Relaxed crystal structures

Li2Mn3SbO8 (C2/m), relaxed in r2SCAN+U:
{"group": "C2/m", "cell": {"a": 10.024, "b": 6.079, "c": 6.173, "beta": 125.25}, "sites": [["Li", "4i", 0.3729, 0, 0.6053], ["Mn", "2a", 0, 0, 0], ["Mn", "4e", 0.25, 0.25, 0], ["Sb", "2c", 0, 0, 0.5], ["O", "4i", 0.2315, 0, 0.1852], ["O", "4i", 0.237, 0, 0.7299], ["O", "8j", 0.0135, 0.2265, 0.7528]]}

NiMnTcO4 (Imma), relaxed in r2SCAN+U:
{"group": "Imma", "cell": {"a": 6.037, "b": 6.14, "c": 8.592}, "sites": [["Mn", "4e", 0, 0.25, 0.136], ["Tc", "4b", 0, 0, 0.5], ["Ni", "4d", 0.25, 0.25, 0.75], ["O", "8h", 0, 0.9792, 0.2668], ["O", "8i", 0.2773, 0.25, 0.9969]]}

NiMnTc2O6 (R3), relaxed in r2SCAN+U:
{"group": "R3", "cell": {"a": 5.194, "c": 14.012}, "sites": [["Mn", "3a", 0, 0, 0.363], ["Ni", "3a", 0, 0, 0.6461], ["Tc", "3a", 0, 0, 0.1582], ["Tc", "3a", 0, 0, 0.848], ["O", "9b", 0.312, 0.005, 0.2483], ["O", "9b", 0.6892, 0.9805, 0.755]]}

Mn2CrRuO6 (R3), relaxed in r2SCAN+U:
{"group": "R3", "cell": {"a": 5.129, "c": 14.053}, "sites": [["Mn", "3a", 0, 0, 0.362], ["Mn", "3a", 0, 0, 0.64], ["Cr", "3a", 0, 0, 0.158], ["Ru", "3a", 0, 0, 0.8452], ["O", "9b", 0.3165, 0.0206, 0.2467], ["O", "9b", 0.6897, 0.9848, 0.7566]]}

LiMnRuO4 (Imma), relaxed in r2SCAN+U:
{"group": "Imma", "cell": {"a": 5.931, "b": 5.845, "c": 8.615}, "sites": [["Mn", "4e", 0, 0.25, 0.1415], ["Ru", "4b", 0, 0, 0.5], ["Li", "4d", 0.25, 0.25, 0.75], ["O", "8h", 0, 0.9944, 0.2771], ["O", "8i", 0.2691, 0.25, 0.9982]]}

Mn2CrOsO6 (R3), relaxed in r2SCAN+U:
{"group": "R3", "cell": {"a": 5.165, "c": 14.165}, "sites": [["Mn", "3a", 0, 0, 0.362], ["Mn", "3a", 0, 0, 0.6368], ["Cr", "3a", 0, 0, 0.1578], ["Os", "3a", 0, 0, 0.8428], ["O", "9b", 0.3181, 0.0234, 0.245], ["O", "9b", 0.6887, 0.9837, 0.7568]]}
